Relaxed structures from a DFT study of these cases:
- triethylaluminium adsorbed on a full inhibitor layer of (dimethylamino)trimethylsilane (bound by SiMe3(NMe2) → SiC5H14N* + ½ H2; 1.9 per nm²) on bare Ru(0001)
- the reaction AlEt3 → AlEt2* + Et* (AlEt3 = triethylaluminium) at a full inhibitor layer of (dimethylamino)trimethylsilane (bound by SiMe3(NMe2) → SiC5H14N* + ½ H2; 1.9 per nm²) on bare Ru(0001)
- triethylaluminium adsorbed on a full inhibitor layer of (dimethylamino)trimethylsilane (bound by SiMe3(NMe2) → SiC5H14N* + ½ H2; 1.9 per nm²), less one molecule per cell, on bare Ru(0001)
- the reaction AlEt3 → AlEt2* + Et* (AlEt3 = triethylaluminium) at a full inhibitor layer of (dimethylamino)trimethylsilane (bound by SiMe3(NMe2) → SiC5H14N* + ½ H2; 1.9 per nm²), less one molecule per cell, on bare Ru(0001)

They can include metastable forms and reference structures, such as a clean host or a free molecule. Learned potentials proposed many of the starting structures, and made any amorphous part.

A slab (AlC21H57N3Ru100Si3), relaxed in r2SCAN+rVV10 with the first 50 atoms held:
185
Lattice="13.485 0 0 -6.7425 11.6784 0 0 0 27.5" pbc="T T F"
Ru 0 1.557 6
Ru 2.697 1.557 6
Ru 5.394 1.557 6
Ru 8.091 1.557 6
Ru 10.788 1.557 6
Ru -1.349 3.893 6
Ru 1.348 3.893 6
Ru 4.045 3.893 6
Ru 6.742 3.893 6
Ru 9.439 3.893 6
Ru -2.697 6.229 6
Ru 0 6.229 6
Ru 2.697 6.229 6
Ru 5.394 6.229 6
Ru 8.091 6.229 6
Ru -4.046 8.564 6
Ru -1.349 8.564 6
Ru 1.348 8.564 6
Ru 4.045 8.564 6
Ru 6.742 8.564 6
Ru -5.394 10.9 6
Ru -2.697 10.9 6
Ru 0 10.9 6
Ru 2.697 10.9 6
Ru 5.394 10.9 6
Ru 1.348 0.779 8.126
Ru 4.045 0.779 8.126
Ru 6.742 0.779 8.126
Ru 9.439 0.779 8.126
Ru 12.136 0.779 8.126
Ru 0 3.114 8.126
Ru 2.697 3.114 8.126
Ru 5.394 3.114 8.126
Ru 8.091 3.114 8.126
Ru 10.788 3.114 8.126
Ru -1.349 5.45 8.126
Ru 1.348 5.45 8.126
Ru 4.045 5.45 8.126
Ru 6.742 5.45 8.126
Ru 9.439 5.45 8.126
Ru -2.697 7.786 8.126
Ru 0 7.786 8.126
Ru 2.697 7.786 8.126
Ru 5.394 7.786 8.126
Ru 8.091 7.786 8.126
Ru -4.046 10.121 8.126
Ru -1.349 10.121 8.126
Ru 1.348 10.121 8.126
Ru 4.045 10.121 8.126
Ru 6.742 10.121 8.126
Ru 1.346 3.889 10.25
Ru 4.05 3.898 10.247
Ru 6.742 3.893 10.25
Ru 9.443 3.887 10.246
Ru 5.393 6.226 10.244
Ru 8.089 6.231 10.239
Ru -4.059 8.549 10.228
Ru -1.344 8.559 10.249
Ru 4.044 8.567 10.245
Ru 6.742 8.561 10.238
Ru -0.003 1.567 10.262
Ru 2.681 1.561 10.265
Ru 5.395 1.563 10.26
Ru 8.088 1.561 10.261
Ru 10.788 1.561 10.264
Ru -1.34 3.893 10.258
Ru -2.69 6.228 10.257
Ru 0.004 6.228 10.255
Ru 2.702 6.232 10.257
Ru 1.346 8.574 10.264
Ru -5.4 10.911 10.25
Ru -2.69 10.889 10.252
Ru 0.004 10.883 10.259
Ru 2.691 10.894 10.25
Ru 5.393 10.905 10.259
Ru 4.038 0.8 12.286
Ru 6.746 0.813 12.285
Ru 9.459 0.802 12.294
Ru 12.128 0.762 12.311
Ru 2.749 3.138 12.286
Ru 5.402 3.12 12.301
Ru 8.094 3.113 12.299
Ru 10.762 3.125 12.292
Ru 6.74 5.445 12.304
Ru 9.458 5.409 12.287
Ru -1.349 5.463 12.285
Ru 1.368 5.474 12.293
Ru 4.056 5.463 12.299
Ru -2.711 7.778 12.319
Ru 0.007 7.769 12.309
Ru 2.725 7.765 12.29
Ru 5.389 7.795 12.288
Ru 8.107 7.791 12.347
Ru -4.063 10.088 12.285
Ru 4.08 10.107 12.285
Ru 6.71 10.116 12.284
Ru -1.343 10.166 12.341
Ru 1.356 0.775 12.361
Ru 0.004 3.145 12.395
Ru 1.38 10.135 12.403
C -4.229 8.408 14.057
H -4.113 9.531 14.231
H 6.928 6.12 14.322
H -3.174 8.003 14.251
C -1.389 10.756 14.406
H 9.493 0.345 14.537
C 1.718 0.81 14.48
H 11.652 0.848 14.536
H 1.209 5.193 14.542
H 9.581 5.623 14.485
H 5.51 0.16 14.583
H 0.176 7.473 14.553
H 2.695 1.249 14.736
N 0.143 3.355 14.681
N 1.52 10.299 14.685
H 7.772 0.692 14.848
H 2.236 3.753 14.78
H -1.161 5.012 14.775
H 3.565 9.771 14.824
H -2.374 10.542 14.841
H -1.962 3.438 14.929
H 2.448 8.398 14.895
H -5.001 11.46 14.868
C 8.59 0.006 15.078
C 1.283 4.214 15.055
C -1.073 4.005 15.21
H 5.952 8.299 15.232
C 2.595 9.433 15.214
H 6.808 9.823 15.247
H 7.09 4.62 15.3
Si 0.397 1.701 15.407
C 7.022 5.704 15.352
C -0.213 7.998 15.445
Si -0.103 9.863 15.38
C 12.216 0.867 15.484
C 9.431 5.54 15.579
H -1.252 7.681 15.563
Si 8.396 8.053 15.707
H 9.339 4.479 15.819
C 6.725 8.859 15.762
H 5.588 11.509 15.807
H 6.116 5.985 15.889
N 8.223 6.266 16.018
H 1.287 4.423 16.133
H -3.171 5.945 16.075
H 8.819 0.069 16.15
H 11.575 1.375 16.213
H -1.029 4.108 16.305
H 0.357 7.616 16.299
H 2.634 9.476 16.312
H 6.4 9.038 16.791
H -2.951 8.473 16.932
H -4.018 9.874 16.909
C -3.993 8.784 17.026
H 7.706 3.211 17.142
C 0.914 1.955 17.196
C -0.125 10.44 17.168
H 1.935 2.327 17.294
H -0.165 11.528 17.255
H 6.131 3.919 17.385
H 5.075 7.14 17.508
H -1.026 10.044 17.648
H 0.875 0.984 17.7
H 0.728 10.08 17.75
H 0.251 2.625 17.751
C 7.134 3.858 17.826
Al 7.985 5.659 18.023
H -2.126 6.627 17.967
H -4.326 8.548 18.036
H 10.177 4.426 18.327
C 5.283 6.877 18.551
H 4.914 5.857 18.692
C 9.795 5.341 18.806
H 7.102 8.028 18.774
C -2.54 6.342 18.941
C 6.778 6.987 18.889
H 6.544 2.18 19.14
C 7.031 3.161 19.193
H 4.657 7.532 19.167
H -2.857 7.267 19.428
H -1.704 5.942 19.525
H 8.015 3.005 19.641
H 9.525 5.004 19.819
H 6.453 3.76 19.904
H 6.9 6.793 19.965

A slab (AlC21H57N3Ru100Si3), relaxed in r2SCAN+rVV10 with the first 50 atoms held:
185
Lattice="13.485 0 0 -6.7425 11.6784 0 0 0 27.5" pbc="T T F"
Ru 0 1.557 6
Ru 2.697 1.557 6
Ru 5.394 1.557 6
Ru 8.091 1.557 6
Ru 10.788 1.557 6
Ru -1.349 3.893 6
Ru 1.348 3.893 6
Ru 4.045 3.893 6
Ru 6.742 3.893 6
Ru 9.439 3.893 6
Ru -2.697 6.229 6
Ru 0 6.229 6
Ru 2.697 6.229 6
Ru 5.394 6.229 6
Ru 8.091 6.229 6
Ru -4.046 8.564 6
Ru -1.349 8.564 6
Ru 1.348 8.564 6
Ru 4.045 8.564 6
Ru 6.742 8.564 6
Ru -5.394 10.9 6
Ru -2.697 10.9 6
Ru 0 10.9 6
Ru 2.697 10.9 6
Ru 5.394 10.9 6
Ru 1.348 0.779 8.126
Ru 4.045 0.779 8.126
Ru 6.742 0.779 8.126
Ru 9.439 0.779 8.126
Ru 12.136 0.779 8.126
Ru 0 3.114 8.126
Ru 2.697 3.114 8.126
Ru 5.394 3.114 8.126
Ru 8.091 3.114 8.126
Ru 10.788 3.114 8.126
Ru -1.349 5.45 8.126
Ru 1.348 5.45 8.126
Ru 4.045 5.45 8.126
Ru 6.742 5.45 8.126
Ru 9.439 5.45 8.126
Ru -2.697 7.786 8.126
Ru 0 7.786 8.126
Ru 2.697 7.786 8.126
Ru 5.394 7.786 8.126
Ru 8.091 7.786 8.126
Ru -4.046 10.121 8.126
Ru -1.349 10.121 8.126
Ru 1.348 10.121 8.126
Ru 4.045 10.121 8.126
Ru 6.742 10.121 8.126
Ru 2.677 1.558 10.24
Ru -1.344 3.895 10.249
Ru 4.046 3.902 10.248
Ru 6.737 3.898 10.243
Ru 5.393 6.226 10.242
Ru 8.078 6.222 10.22
Ru -4.047 8.569 10.249
Ru -1.352 8.564 10.226
Ru 4.04 8.57 10.241
Ru -5.395 10.908 10.237
Ru -0.002 1.563 10.256
Ru 5.395 1.566 10.258
Ru 8.089 1.556 10.251
Ru 10.788 1.558 10.258
Ru 1.339 3.895 10.262
Ru 9.439 3.896 10.269
Ru -2.702 6.226 10.259
Ru -0.001 6.228 10.254
Ru 2.698 6.228 10.259
Ru 1.343 8.574 10.259
Ru 6.744 8.569 10.256
Ru -2.692 10.887 10.262
Ru 0.011 10.887 10.261
Ru 2.69 10.897 10.253
Ru 5.397 10.899 10.251
Ru 12.12 0.748 12.286
Ru 4.02 0.78 12.277
Ru 6.724 0.779 12.32
Ru 9.463 0.807 12.293
Ru 2.705 3.114 12.32
Ru 8.098 3.081 12.299
Ru 10.765 3.113 12.293
Ru 5.415 3.154 12.296
Ru -1.364 5.485 12.286
Ru 1.361 5.486 12.292
Ru 4.051 5.464 12.293
Ru 9.435 5.452 12.331
Ru -2.672 7.822 12.291
Ru -0.024 7.764 12.291
Ru 2.713 7.756 12.292
Ru 5.364 7.815 12.288
Ru 8.09 7.794 12.325
Ru -4.059 10.097 12.295
Ru 4.092 10.12 12.283
Ru 6.755 10.133 12.293
Ru 1.368 0.807 12.359
Ru -0.056 3.138 12.395
Ru 6.747 5.461 12.369
Ru 1.41 10.094 12.401
Ru -1.35 10.164 12.354
C 7.95 6.176 13.998
C 2.281 1.7 14.12
H 6.452 0.532 14.245
H 2.646 2.796 14.217
H 8.98 5.695 14.218
H 8.181 7.314 14.158
C -1.009 11.314 14.159
H 5.376 4.094 14.492
H 4.822 0.016 14.644
H 3.106 1.134 14.583
N -0.17 3.185 14.714
H 7.77 3.316 14.672
H -0.557 7.703 14.671
N 1.572 10.066 14.704
H 12.635 0.03 14.779
H -2.156 3.892 14.831
H -0.276 5.293 14.774
H 1.799 7.956 14.847
H 3.353 11.197 14.772
H 8.618 0.492 14.858
H 11.479 2.125 14.874
H 1.371 4.647 14.887
H 3.312 8.881 14.868
C -1.556 3.058 15.218
C 0.334 4.489 15.203
H 4.804 6.759 15.167
C 2.274 8.867 15.217
C 2.34 11.236 15.19
Si 0.858 1.811 15.319
H 5.915 8.117 15.251
Si -0.14 10.12 15.3
H -1.912 8.437 15.497
C -0.818 8.392 15.485
C 13.315 0.281 15.601
C 5.385 3.933 15.587
Si 7.133 6.07 15.705
C 5.641 7.172 15.737
H -6.233 11.106 15.703
H 5.233 2.873 15.792
C 7.73 3.414 15.771
H 4.559 4.5 16.019
H 8.703 3.743 16.139
H 7.508 2.43 16.193
N 6.675 4.373 16.172
H -1.583 3.092 16.318
H 0.277 4.552 16.297
H 2.281 8.852 16.317
H 2.412 11.237 16.285
H -0.478 7.953 16.43
H 12.739 0.372 16.527
H 8.683 7.697 16.629
H 9.37 6.086 16.807
H 5.313 7.389 16.755
C 8.444 6.661 16.894
C 1.52 2.286 17.008
H 2.193 3.145 16.981
C -0.108 10.803 17.047
H 6.999 0.151 17.109
H 2.089 1.444 17.415
H -1.122 10.795 17.457
H 3.767 5.92 17.635
H 0.72 2.505 17.722
H 0.509 10.189 17.709
H 5.654 1.626 17.834
H 9.087 2.056 17.821
H 8.128 6.642 17.937
H 4.288 2.698 17.956
Al 6.453 4.098 18.242
C 5.278 2.497 18.384
H 9.04 4.455 18.591
C 3.987 5.755 18.696
H 5.957 6.658 18.742
C 8.829 2.32 18.852
C 8.283 3.753 18.962
H 3.492 4.82 18.973
C 5.497 5.69 18.973
H 8.095 1.58 19.185
H 3.484 6.558 19.248
H 9.733 2.162 19.45
C 5.103 2.118 19.864
H 4.464 1.24 20.012
H 8.196 4.002 20.031
H 5.637 5.588 20.06
H 6.062 1.898 20.343
H 4.652 2.937 20.433

A slab (C15H42N3Ru100Si3), relaxed in r2SCAN+rVV10 with the first 50 atoms held:
163
Lattice="13.485 0 0 -6.7425 11.6784 0 0 0 25" pbc="T T F"
Ru 0 1.557 6
Ru 2.697 1.557 6
Ru 5.394 1.557 6
Ru 8.091 1.557 6
Ru 10.788 1.557 6
Ru -1.349 3.893 6
Ru 1.348 3.893 6
Ru 4.045 3.893 6
Ru 6.742 3.893 6
Ru 9.439 3.893 6
Ru -2.697 6.229 6
Ru 0 6.229 6
Ru 2.697 6.229 6
Ru 5.394 6.229 6
Ru 8.091 6.229 6
Ru -4.046 8.564 6
Ru -1.349 8.564 6
Ru 1.348 8.564 6
Ru 4.045 8.564 6
Ru 6.742 8.564 6
Ru -5.394 10.9 6
Ru -2.697 10.9 6
Ru 0 10.9 6
Ru 2.697 10.9 6
Ru 5.394 10.9 6
Ru 1.348 0.779 8.126
Ru 4.045 0.779 8.126
Ru 6.742 0.779 8.126
Ru 9.439 0.779 8.126
Ru 12.136 0.779 8.126
Ru 0 3.114 8.126
Ru 2.697 3.114 8.126
Ru 5.394 3.114 8.126
Ru 8.091 3.114 8.126
Ru 10.788 3.114 8.126
Ru -1.349 5.45 8.126
Ru 1.348 5.45 8.126
Ru 4.045 5.45 8.126
Ru 6.742 5.45 8.126
Ru 9.439 5.45 8.126
Ru -2.697 7.786 8.126
Ru 0 7.786 8.126
Ru 2.697 7.786 8.126
Ru 5.394 7.786 8.126
Ru 8.091 7.786 8.126
Ru -4.046 10.121 8.126
Ru -1.349 10.121 8.126
Ru 1.348 10.121 8.126
Ru 4.045 10.121 8.126
Ru 6.742 10.121 8.126
Ru 2.679 1.558 10.237
Ru 8.091 1.556 10.248
Ru -1.344 3.895 10.249
Ru 5.396 6.225 10.245
Ru 8.079 6.224 10.218
Ru -4.047 8.57 10.248
Ru -1.35 8.564 10.224
Ru 4.04 8.57 10.241
Ru -5.395 10.908 10.237
Ru -0.002 1.563 10.256
Ru 5.394 1.565 10.252
Ru 10.788 1.558 10.257
Ru 1.34 3.895 10.263
Ru 4.046 3.903 10.253
Ru 6.742 3.899 10.251
Ru 9.438 3.897 10.275
Ru -2.701 6.225 10.257
Ru -0.001 6.227 10.253
Ru 2.698 6.228 10.258
Ru 1.344 8.574 10.259
Ru 6.745 8.569 10.256
Ru -2.694 10.887 10.26
Ru 0.012 10.887 10.259
Ru 2.69 10.896 10.255
Ru 5.396 10.899 10.251
Ru 4.021 0.774 12.273
Ru 6.729 0.773 12.306
Ru 9.467 0.805 12.292
Ru 12.117 0.75 12.287
Ru 2.703 3.116 12.315
Ru 8.109 3.079 12.305
Ru 10.768 3.113 12.292
Ru 5.411 3.158 12.309
Ru -1.363 5.487 12.287
Ru 1.361 5.488 12.292
Ru 4.056 5.467 12.298
Ru 9.438 5.456 12.334
Ru -2.668 7.821 12.289
Ru -0.023 7.763 12.288
Ru 2.714 7.757 12.291
Ru 5.362 7.816 12.29
Ru 8.088 7.802 12.331
Ru -4.06 10.095 12.294
Ru 4.09 10.12 12.287
Ru 6.752 10.132 12.294
Ru 1.368 0.806 12.357
Ru -0.055 3.139 12.395
Ru 6.737 5.457 12.376
Ru 1.402 10.091 12.405
Ru -1.352 10.164 12.351
C 7.971 6.204 13.967
C 2.286 1.697 14.116
C -1.039 11.352 14.133
H 6.447 0.549 14.223
H 2.653 2.792 14.212
H 9.01 5.745 14.204
H 8.142 7.338 14.186
H 5.541 3.075 14.451
H 4.799 0.08 14.61
H 3.109 1.13 14.578
H 8.023 2.831 14.745
N -0.153 3.191 14.729
H -0.693 7.745 14.742
N 1.512 10.06 14.731
H 12.61 0.048 14.795
H -0.235 5.298 14.791
H 3.32 11.144 14.812
H 8.611 0.476 14.869
H 11.483 2.154 14.886
H -2.128 3.922 14.858
H 1.404 4.635 14.889
H 1.672 7.947 14.891
H 3.212 8.82 14.893
H 4.714 6.484 15.134
C -1.537 3.078 15.236
C 0.37 4.488 15.215
C 2.304 11.213 15.216
Si 0.865 1.804 15.308
C 2.177 8.845 15.251
Si -0.207 10.162 15.297
C 5.516 3.502 15.498
H 4.68 4.2 15.533
H 5.733 7.859 15.519
C -0.925 8.458 15.541
C 13.315 0.282 15.6
Si 7.079 5.819 15.602
H -2.017 8.539 15.562
H -6.24 11.099 15.669
C 7.864 3.209 15.781
N 6.753 4.128 15.85
C 5.521 6.818 15.79
H 8.793 3.683 16.102
H 5.307 2.644 16.152
H -1.558 3.105 16.337
H 0.321 4.549 16.31
H 2.36 11.221 16.313
H 7.685 2.332 16.418
H 2.19 8.842 16.351
H 12.766 0.366 16.544
H -0.591 8.039 16.496
H 9.268 5.857 16.832
H 5.176 6.801 16.829
C 8.293 6.341 16.935
H 8.466 7.419 16.868
H 6.82 0.292 17.03
C 1.552 2.251 17.003
H 2.262 3.079 16.968
C -0.221 10.92 17.021
H 2.082 1.379 17.398
H -1.242 10.866 17.41
H 0.769 2.503 17.724
H 0.418 10.378 17.724
H 7.908 6.12 17.934

A slab (AlC21H57N3Ru100Si3), relaxed in r2SCAN+rVV10 with the first 50 atoms held:
185
Lattice="13.485 0 0 -6.7425 11.6784 0 0 0 27.5" pbc="T T F"
Ru 0 1.557 6
Ru 2.697 1.557 6
Ru 5.394 1.557 6
Ru 8.091 1.557 6
Ru 10.788 1.557 6
Ru -1.349 3.893 6
Ru 1.348 3.893 6
Ru 4.045 3.893 6
Ru 6.742 3.893 6
Ru 9.439 3.893 6
Ru -2.697 6.229 6
Ru 0 6.229 6
Ru 2.697 6.229 6
Ru 5.394 6.229 6
Ru 8.091 6.229 6
Ru -4.046 8.564 6
Ru -1.349 8.564 6
Ru 1.348 8.564 6
Ru 4.045 8.564 6
Ru 6.742 8.564 6
Ru -5.394 10.9 6
Ru -2.697 10.9 6
Ru 0 10.9 6
Ru 2.697 10.9 6
Ru 5.394 10.9 6
Ru 1.348 0.779 8.126
Ru 4.045 0.779 8.126
Ru 6.742 0.779 8.126
Ru 9.439 0.779 8.126
Ru 12.136 0.779 8.126
Ru 0 3.114 8.126
Ru 2.697 3.114 8.126
Ru 5.394 3.114 8.126
Ru 8.091 3.114 8.126
Ru 10.788 3.114 8.126
Ru -1.349 5.45 8.126
Ru 1.348 5.45 8.126
Ru 4.045 5.45 8.126
Ru 6.742 5.45 8.126
Ru 9.439 5.45 8.126
Ru -2.697 7.786 8.126
Ru 0 7.786 8.126
Ru 2.697 7.786 8.126
Ru 5.394 7.786 8.126
Ru 8.091 7.786 8.126
Ru -4.046 10.121 8.126
Ru -1.349 10.121 8.126
Ru 1.348 10.121 8.126
Ru 4.045 10.121 8.126
Ru 6.742 10.121 8.126
Ru 2.696 1.555 10.243
Ru 5.395 1.564 10.248
Ru -1.348 3.905 10.236
Ru 1.345 3.892 10.244
Ru 4.047 3.891 10.242
Ru -1.352 8.561 10.243
Ru 1.353 8.562 10.223
Ru 4.049 8.562 10.246
Ru 6.735 8.569 10.235
Ru -5.387 10.912 10.22
Ru 0.007 10.894 10.214
Ru 0.003 1.558 10.257
Ru 8.102 1.555 10.27
Ru 10.776 1.555 10.268
Ru 6.744 3.899 10.254
Ru 9.435 3.892 10.261
Ru -2.682 6.226 10.261
Ru -0.012 6.227 10.251
Ru 2.694 6.226 10.255
Ru 5.397 6.231 10.255
Ru 8.071 6.235 10.258
Ru -4.057 8.565 10.259
Ru -2.691 10.898 10.259
Ru 2.699 10.903 10.253
Ru 5.396 10.906 10.255
Ru 4.052 0.812 12.288
Ru 6.733 0.777 12.312
Ru 12.138 0.769 12.281
Ru 0.056 3.098 12.279
Ru 2.705 3.099 12.289
Ru 5.375 3.092 12.273
Ru 8.085 3.104 12.288
Ru 10.817 3.129 12.318
Ru 4.011 5.443 12.281
Ru 1.359 5.457 12.306
Ru 9.403 5.478 12.299
Ru 8.114 7.74 12.331
Ru -2.67 7.808 12.294
Ru 0.027 7.761 12.297
Ru 2.7 7.785 12.288
Ru 5.376 7.811 12.285
Ru -4.04 10.127 12.316
Ru -1.313 10.11 12.319
Ru 1.33 10.112 12.319
Ru 4.062 10.085 12.275
Ru 6.759 10.14 12.318
Ru 9.472 0.734 12.408
Ru 1.367 0.771 12.372
Ru 6.685 5.429 12.39
Ru -1.37 5.409 12.464
C 0.185 10.908 13.986
C -5.312 11.05 14.01
H 11.393 3.077 14.061
H 6.68 0.347 14.187
C -1.678 4.166 14.226
H 9.282 5.894 14.223
C 8.887 6.964 14.175
H -4.462 10.275 14.186
H 7.225 10.461 14.253
H -0.719 10.379 14.383
H -0.65 3.883 14.511
Al -0.454 6.813 14.599
H -3.779 7.548 14.622
H 6.448 3.272 14.709
H 4.543 4.584 14.722
N 6.498 5.375 14.673
N 9.503 0.383 14.772
H 8.067 3.98 14.822
H 4.63 6.36 14.761
H 5.692 8.481 14.765
H 3.115 8.823 14.804
H 4.452 10.773 14.804
H 11.564 0.822 14.863
H 3.936 1.354 14.937
H 2.108 4.734 14.857
H 9.705 2.463 14.967
H 1.197 2.676 15.01
C 7.032 4.091 15.15
C 5.097 5.444 15.123
C 10.867 0.052 15.218
H 8.069 1.854 15.208
H -2.196 8.756 15.181
Si 1.568 10.767 15.247
Si 7.451 6.773 15.342
C 9.12 1.657 15.404
H 9.988 4.5 15.37
C -2.42 4.565 15.508
H 2.683 6.247 15.518
Si 1.748 0.371 15.607
H -0.244 1.886 15.645
C 6.301 8.209 15.636
C 2.442 9.158 15.599
H -2.575 11.412 15.61
C 3.595 0.659 15.716
C 2.043 5.391 15.736
C -1.453 8.166 15.735
H 1.695 8.375 15.745
C 0.835 1.984 15.775
H -2.21 5.584 15.834
H -0.619 8.868 15.891
H 6.875 9.099 15.914
C 0.62 5.849 16.006
H 6.982 4.006 16.243
H 5.023 5.411 16.219
H 10.929 0.006 16.317
H -2.155 3.901 16.342
H 0.024 5.001 16.365
H 9.286 1.637 16.489
H 5.629 7.972 16.468
H 3.009 9.251 16.533
H 2.488 4.846 16.579
H -4.015 9.609 16.581
H 3.841 1.099 16.689
H 1.027 2.426 16.758
H 6.941 0.452 16.871
H 0.635 6.548 16.855
C 0.839 11.248 16.917
H -2.944 7.229 17.018
N -5.486 11.066 16.953
H 8.74 5.453 17.079
C 7.992 6.247 17.068
C -1.99 7.752 17.107
H 0.223 10.416 17.273
C -4.606 10.012 17.408
H 13.117 0.555 17.583
H -1.307 7.076 17.626
H 8.416 7.102 17.596
H 7.13 5.909 17.653
H 1.611 11.421 17.672
H -2.159 8.607 17.771
H -5.185 9.185 17.836
C -6.453 11.45 17.956
H -3.901 10.352 18.184
H 6.407 10.591 18.236
H 0.766 0.142 18.878

A slab (C15H42N3Ru100Si3), relaxed in r2SCAN+rVV10 with the first 50 atoms held:
163
Lattice="13.485 0 0 -6.7425 11.6784 0 0 0 25" pbc="T T F"
Ru 0 1.557 6
Ru 2.697 1.557 6
Ru 5.394 1.557 6
Ru 8.091 1.557 6
Ru 10.788 1.557 6
Ru -1.349 3.893 6
Ru 1.348 3.893 6
Ru 4.045 3.893 6
Ru 6.742 3.893 6
Ru 9.439 3.893 6
Ru -2.697 6.229 6
Ru 0 6.229 6
Ru 2.697 6.229 6
Ru 5.394 6.229 6
Ru 8.091 6.229 6
Ru -4.046 8.564 6
Ru -1.349 8.564 6
Ru 1.348 8.564 6
Ru 4.045 8.564 6
Ru 6.742 8.564 6
Ru -5.394 10.9 6
Ru -2.697 10.9 6
Ru 0 10.9 6
Ru 2.697 10.9 6
Ru 5.394 10.9 6
Ru 1.348 0.779 8.126
Ru 4.045 0.779 8.126
Ru 6.742 0.779 8.126
Ru 9.439 0.779 8.126
Ru 12.136 0.779 8.126
Ru 0 3.114 8.126
Ru 2.697 3.114 8.126
Ru 5.394 3.114 8.126
Ru 8.091 3.114 8.126
Ru 10.788 3.114 8.126
Ru -1.349 5.45 8.126
Ru 1.348 5.45 8.126
Ru 4.045 5.45 8.126
Ru 6.742 5.45 8.126
Ru 9.439 5.45 8.126
Ru -2.697 7.786 8.126
Ru 0 7.786 8.126
Ru 2.697 7.786 8.126
Ru 5.394 7.786 8.126
Ru 8.091 7.786 8.126
Ru -4.046 10.121 8.126
Ru -1.349 10.121 8.126
Ru 1.348 10.121 8.126
Ru 4.045 10.121 8.126
Ru 6.742 10.121 8.126
Ru 5.399 1.57 10.246
Ru 8.092 1.561 10.248
Ru -1.34 3.894 10.25
Ru 1.357 3.892 10.242
Ru 4.047 3.898 10.247
Ru 6.741 3.888 10.244
Ru 9.437 3.888 10.249
Ru 0.002 6.231 10.244
Ru 8.088 6.231 10.244
Ru -4.06 8.567 10.233
Ru -1.347 8.561 10.231
Ru 4.043 8.567 10.24
Ru -5.374 10.905 10.211
Ru 5.391 10.91 10.245
Ru 0.012 1.557 10.266
Ru 2.68 1.557 10.269
Ru 10.788 1.563 10.256
Ru -2.694 6.224 10.255
Ru 2.702 6.236 10.26
Ru 5.393 6.228 10.255
Ru 1.344 8.572 10.262
Ru 6.743 8.556 10.258
Ru -2.713 10.879 10.27
Ru 0.008 10.883 10.255
Ru 2.687 10.894 10.258
Ru 4.061 0.8 12.298
Ru 6.713 0.793 12.302
Ru 9.465 0.803 12.288
Ru 12.075 0.79 12.303
Ru 2.744 3.125 12.296
Ru 5.372 3.138 12.293
Ru 8.104 3.099 12.289
Ru 10.769 3.115 12.289
Ru 6.735 5.443 12.316
Ru 9.459 5.408 12.286
Ru -1.358 5.48 12.274
Ru 1.36 5.489 12.292
Ru 4.056 5.456 12.295
Ru -2.697 7.779 12.307
Ru -0.013 7.776 12.289
Ru 2.719 7.782 12.294
Ru 5.384 7.782 12.296
Ru 4.076 10.118 12.277
Ru 6.711 10.126 12.299
Ru -1.327 10.172 12.339
Ru -0.003 3.187 12.392
Ru 8.089 7.744 12.358
Ru 1.395 10.106 12.41
Ru 1.333 0.845 12.489
Ru -4.033 10.073 12.473
C -5.409 10.946 13.737
H 7.002 10.375 13.996
C -4.167 8.248 14.068
C -1.116 11.445 14.08
H 6.352 0.663 14.193
H -3.209 7.649 14.239
H 7.117 5.016 14.313
H -3.85 9.31 14.327
H 4.698 0.179 14.529
H 0.882 5.465 14.547
Si 0.718 1.732 14.622
N 0.143 3.478 14.586
H 2.14 4.199 14.68
H 9.609 4.996 14.651
N 1.481 10.208 14.723
H 8.552 0.635 14.814
H -0.652 7.864 14.802
H -5.089 10.936 14.789
H 3.273 11.316 14.762
H 11.554 3.166 14.897
H -1.406 4.857 14.893
H 1.688 8.103 14.939
H 11.851 0.872 14.974
C 1.132 4.478 14.993
H 5.956 8.329 15
H 3.204 9.013 14.953
C -1.132 3.841 15.21
C 2.26 11.383 15.174
C 2.163 9.021 15.289
Si -0.24 10.309 15.282
C 7.02 5.352 15.391
H 3.028 2.265 15.502
H 6.116 5.95 15.474
C 12.783 0.893 15.552
Si 8.332 7.777 15.644
C -0.857 8.581 15.605
C 9.382 5.257 15.713
H -1.94 8.615 15.73
N 8.187 6.054 15.831
H 6.288 11.536 15.789
C 2.143 1.748 15.877
H 6.89 4.41 15.939
C 6.619 8.48 15.855
H 2.444 0.722 16.11
H 1.126 4.612 16.084
H -3.237 5.787 16.115
H 6.663 9.552 16.058
H 9.274 4.303 16.245
H -1.048 3.826 16.307
H 2.329 11.415 16.269
H 2.15 9.048 16.389
H 12.582 1.412 16.495
H -0.425 8.207 16.539
H 6.181 8.004 16.738
H 1.832 2.218 16.817
H 6.74 0.529 16.912
H -3.901 9.447 17.014
C -0.274 11.15 16.963
C -4.172 8.393 17.125
H -3.251 7.834 17.301
H -1.295 11.094 17.355
H 0.378 10.662 17.693
H -4.79 8.3 18.022
